Relaxed crystal structures

V2CrB6 (P6/mmm), no spin, relaxed in r2SCAN:
{"group": "P6/mmm", "cell": {"a": 5.159, "c": 2.981}, "sites": [["Cr", "1a", 0, 0, 0], ["V", "2c", "1/3", "2/3", 0], ["B", "6k", 0.3328, 0, 0.5]]}

VCrB3 (Cmcm), no spin, relaxed in r2SCAN:
{"group": "Cmcm", "cell": {"a": 2.967, "b": 18.13, "c": 2.949}, "sites": [["V", "4c", 0, 0.0723, 0.25], ["Cr", "4c", 0, 0.7962, 0.25], ["B", "4c", 0, 0.3804, 0.25], ["B", "4c", 0, 0.4761, 0.25], ["B", "4c", 0, 0.6723, 0.25]]}

V3Cr2B12 (P6/mmm), relaxed in r2SCAN:
{"group": "P6/mmm", "cell": {"a": 5.139, "c": 5.855}, "sites": [["Cr", "2c", "1/3", "2/3", 0], ["V", "1b", 0, 0, 0.5], ["V", "2d", "1/3", "2/3", 0.5], ["B", "12n", 0.3319, 0, 0.2411]]}

V3Cr2B12 (R-3m), relaxed in r2SCAN:
{"group": "R-3m", "cell": {"a": 5.142, "c": 17.517}, "sites": [["Cr", "6c", 0, 0, 0.3332], ["V", "6c", 0, 0, 0.1647], ["V", "3b", 0, 0, 0.5], ["B", "36i", 0.3315, -0.0004, 0.0804]]}

V3Cr2B12 (R-3m), relaxed in r2SCAN:
{"group": "R-3m", "cell": {"a": 5.13, "c": 18.025}, "sites": [["V", "6c", 0, 0, 0.3345], ["Cr", "6c", 0, 0, 0.1627], ["V", "3b", 0, 0, 0.5], ["B", "36i", 0.3319, 0.0011, 0.0822]]}
